Relaxed structures: Fm-3m SrF2(110) on Pnnm FeSe2(101)

3 cells of SrF2(110) on 2 of FeSe2(101), with [001] along [010]; the film is strained by −0.5% and −2.7% in the plane and +1.5% along its normal. The learned potential PET-MAD placed the film on the substrate, for up to three pairs of terminations. DFT then relaxed up to 6 Å on each side of the interface, with the rest of the substrate held and the rest of the film rigid, and the same atoms of each slab alone.

The interface (54 F, 32 Fe, 64 Se and 27 Sr atoms), relaxed in r2SCAN+rVV10:
177
Lattice="5.745 0 0 0 11.9186 0 0 0 53.76" pbc="T T F"
Se 2.106 2.134 6.525
Se 0.755 5.115 6.523
Se 2.106 8.094 6.525
Se 0.755 11.074 6.523
Fe 2.791 0.012 7.249
Fe 0.078 2.991 7.247
Fe 2.791 5.971 7.249
Fe 0.078 8.95 7.247
Se 4.98 0.79 7.623
Se 3.631 3.77 7.622
Se 4.98 6.749 7.623
Se 3.631 9.729 7.622
Se 2.111 0.094 9.373
Se 0.758 3.074 9.372
Se 2.111 6.053 9.373
Se 0.758 9.033 9.372
Fe 0.002 0.926 9.934
Fe 2.87 3.907 9.933
Fe 0.002 6.885 9.934
Fe 2.87 9.866 9.933
Se 3.629 1.742 10.547
Se 4.986 4.72 10.547
Se 3.629 7.701 10.547
Se 4.986 10.68 10.547
Se 0.75 0.949 12.181
Se 2.122 3.929 12.181
Se 0.75 6.908 12.181
Se 2.122 9.888 12.181
Fe 2.873 1.764 12.792
Fe 0 4.744 12.792
Fe 2.873 7.723 12.792
Fe 0 10.703 12.792
Se 4.995 2.579 13.402
Se 3.623 5.559 13.402
Se 4.995 8.539 13.402
Se 3.623 11.518 13.402
Se 2.122 1.788 15.041
Se 0.75 4.768 15.041
Se 2.122 7.747 15.041
Se 0.75 10.727 15.041
Fe 0 2.603 15.651
Fe 2.873 5.583 15.651
Fe 0 8.562 15.651
Fe 2.873 11.542 15.651
Se 4.995 0.439 16.261
Se 3.623 3.418 16.261
Se 4.995 6.398 16.261
Se 3.623 9.377 16.261
Se 0.75 2.627 17.9
Se 2.122 5.607 17.9
Se 0.75 8.586 17.9
Se 2.122 11.566 17.9
Fe 0 0.463 18.51
Fe 2.873 3.442 18.51
Fe 0 6.422 18.51
Fe 2.873 9.402 18.51
Se 3.623 1.278 19.12
Se 4.995 4.257 19.12
Se 3.623 7.237 19.12
Se 4.995 10.216 19.12
Se 0.75 0.487 20.759
Se 2.122 3.466 20.759
Se 0.75 6.446 20.759
Se 2.122 9.425 20.759
Fe 2.873 1.302 21.369
Fe 0 4.281 21.369
Fe 2.873 7.261 21.369
Fe 0 10.241 21.369
Se 4.995 2.117 21.979
Se 3.623 5.096 21.979
Se 4.995 8.076 21.979
Se 3.623 11.056 21.979
Se 2.117 1.331 23.618
Se 0.757 4.311 23.616
Se 2.114 7.29 23.618
Se 0.758 10.27 23.621
Fe 5.742 2.141 24.217
Fe 2.876 5.12 24.217
Fe 5.74 8.099 24.223
Fe 2.878 11.079 24.225
Se 4.986 0.015 24.805
Se 3.636 2.994 24.798
Se 4.98 5.971 24.797
Se 3.633 8.951 24.802
Se 0.767 2.256 26.535
Se 2.11 5.231 26.536
Se 0.767 8.205 26.546
Se 2.106 11.191 26.55
Fe 5.678 0.06 26.933
Fe 2.945 3.04 26.919
Fe 5.677 6.017 26.915
Fe 2.938 8.994 26.929
Se 3.653 0.965 27.605
Se 4.972 3.933 27.608
Se 3.651 6.903 27.614
Se 4.964 9.892 27.601
F 0.082 0.056 30.601
F 2.992 4.003 30.597
F 3.037 0.017 30.735
F 0.059 7.96 30.655
F 3.014 8.018 30.703
Sr 4.408 2.027 30.809
F 0.039 4.023 30.754
Sr 4.387 6 30.825
Sr 4.433 9.971 30.849
Sr 1.544 0.042 32.683
Sr 1.532 4.011 32.686
Sr 1.535 7.984 32.687
F 0.078 2.008 32.764
F 2.997 2.042 32.76
F 0.072 6.01 32.777
F 2.985 5.988 32.765
F 0.095 9.979 32.775
F 2.996 9.968 32.793
F 0.127 0.039 34.804
F 2.945 0.046 34.8
Sr 4.41 2.026 34.833
F 0.13 4.01 34.798
F 2.947 4.013 34.804
Sr 4.41 5.998 34.837
F 0.126 7.989 34.805
F 2.945 7.979 34.803
Sr 4.408 9.973 34.842
Sr 1.537 0.04 36.879
F 0.077 2.026 36.878
F 2.996 2.027 36.878
Sr 1.537 4.013 36.879
F 0.077 5.998 36.878
F 2.996 6 36.878
Sr 1.537 7.986 36.879
F 0.077 9.971 36.878
F 2.996 9.973 36.878
F 0.123 0.041 38.95
F 0.123 4.013 38.95
F 0.123 7.986 38.95
F 2.95 0.039 38.95
Sr 4.41 2.026 38.95
F 2.95 4.012 38.95
Sr 4.41 5.999 38.95
F 2.95 7.985 38.95
Sr 4.41 9.972 38.95
Sr 1.537 0.04 41.022
F 0.077 2.026 41.022
F 2.996 2.027 41.022
Sr 1.537 4.013 41.022
F 0.077 5.998 41.022
F 2.996 6 41.022
Sr 1.537 7.986 41.022
F 0.077 9.971 41.022
F 2.996 9.973 41.022
F 0.13 0.039 43.104
F 2.947 0.039 43.105
Sr 4.41 2.027 43.071
F 0.13 4.012 43.104
F 2.947 4.012 43.105
Sr 4.41 6 43.071
F 0.13 7.985 43.104
F 2.947 7.984 43.105
Sr 4.41 9.973 43.071
F 0.077 2.023 45.136
F 2.995 2.024 45.137
F 0.077 5.996 45.136
F 2.995 5.997 45.137
F 0.077 9.969 45.136
F 2.995 9.97 45.137
Sr 1.537 0.037 45.223
Sr 1.537 4.01 45.223
Sr 1.537 7.983 45.223
Sr 4.41 2.022 47.083
Sr 4.41 5.994 47.083
Sr 4.41 9.967 47.083
F 0.045 0.036 47.222
F 3.033 0.035 47.223
F 0.045 4.008 47.222
F 3.033 4.008 47.223
F 0.045 7.981 47.222
F 3.033 7.981 47.223

The strained slab of Fm-3m SrF2(110) alone (54 F and 27 Sr atoms), relaxed in r2SCAN+rVV10:
81
Lattice="5.745 0 0 0 11.9186 0 0 0 30.24" pbc="T T F"
F 0.045 0.035 6.847
F 3.032 0.034 6.849
F 0.044 4.007 6.848
F 3.032 4.006 6.849
F 0.045 7.98 6.846
F 3.031 7.979 6.846
Sr 4.411 2.02 6.99
Sr 4.41 5.993 6.99
Sr 4.41 9.967 6.99
Sr 1.538 0.036 8.845
Sr 1.537 4.009 8.845
Sr 1.537 7.981 8.842
F 0.079 2.022 8.934
F 2.995 2.023 8.933
F 0.079 5.995 8.933
F 2.995 5.995 8.933
F 0.08 9.967 8.934
F 2.995 9.967 8.933
F 0.126 0.037 10.97
F 2.944 0.037 10.968
Sr 4.409 2.025 11.001
F 0.127 4.011 10.969
F 2.945 4.011 10.969
Sr 4.409 5.998 11.001
F 0.127 7.984 10.97
F 2.945 7.983 10.969
Sr 4.409 9.969 11.001
Sr 1.535 0.038 13.05
F 0.076 2.024 13.049
F 2.994 2.026 13.049
Sr 1.535 4.011 13.05
F 0.076 5.997 13.049
F 2.994 5.998 13.049
Sr 1.535 7.984 13.05
F 0.076 9.97 13.049
F 2.994 9.971 13.049
F 0.121 0.039 15.121
F 2.948 0.038 15.121
Sr 4.408 2.025 15.121
F 0.121 4.012 15.121
F 2.948 4.011 15.121
Sr 4.408 5.998 15.121
F 0.121 7.985 15.121
F 2.948 7.983 15.121
Sr 4.408 9.97 15.121
Sr 1.535 0.038 17.193
F 0.076 2.024 17.193
F 2.994 2.026 17.192
Sr 1.535 4.011 17.193
F 0.076 5.997 17.193
F 2.994 5.998 17.192
Sr 1.535 7.984 17.193
F 0.076 9.97 17.193
F 2.994 9.971 17.192
Sr 4.408 2.025 19.242
Sr 4.408 5.998 19.242
Sr 4.408 9.971 19.242
F 0.128 0.037 19.275
F 2.946 0.037 19.276
F 0.128 4.01 19.275
F 2.946 4.01 19.276
F 0.128 7.983 19.275
F 2.946 7.983 19.276
F 0.075 2.022 21.307
F 2.993 2.022 21.308
F 0.075 5.995 21.307
F 2.993 5.995 21.308
F 0.075 9.968 21.307
F 2.993 9.968 21.308
Sr 1.535 0.035 21.394
Sr 1.535 4.008 21.394
Sr 1.535 7.981 21.394
Sr 4.408 2.02 23.254
Sr 4.408 5.993 23.254
Sr 4.408 9.966 23.254
F 0.043 0.034 23.393
F 3.031 0.033 23.394
F 0.043 4.007 23.393
F 3.031 4.006 23.394
F 0.043 7.98 23.393
F 3.031 7.979 23.394
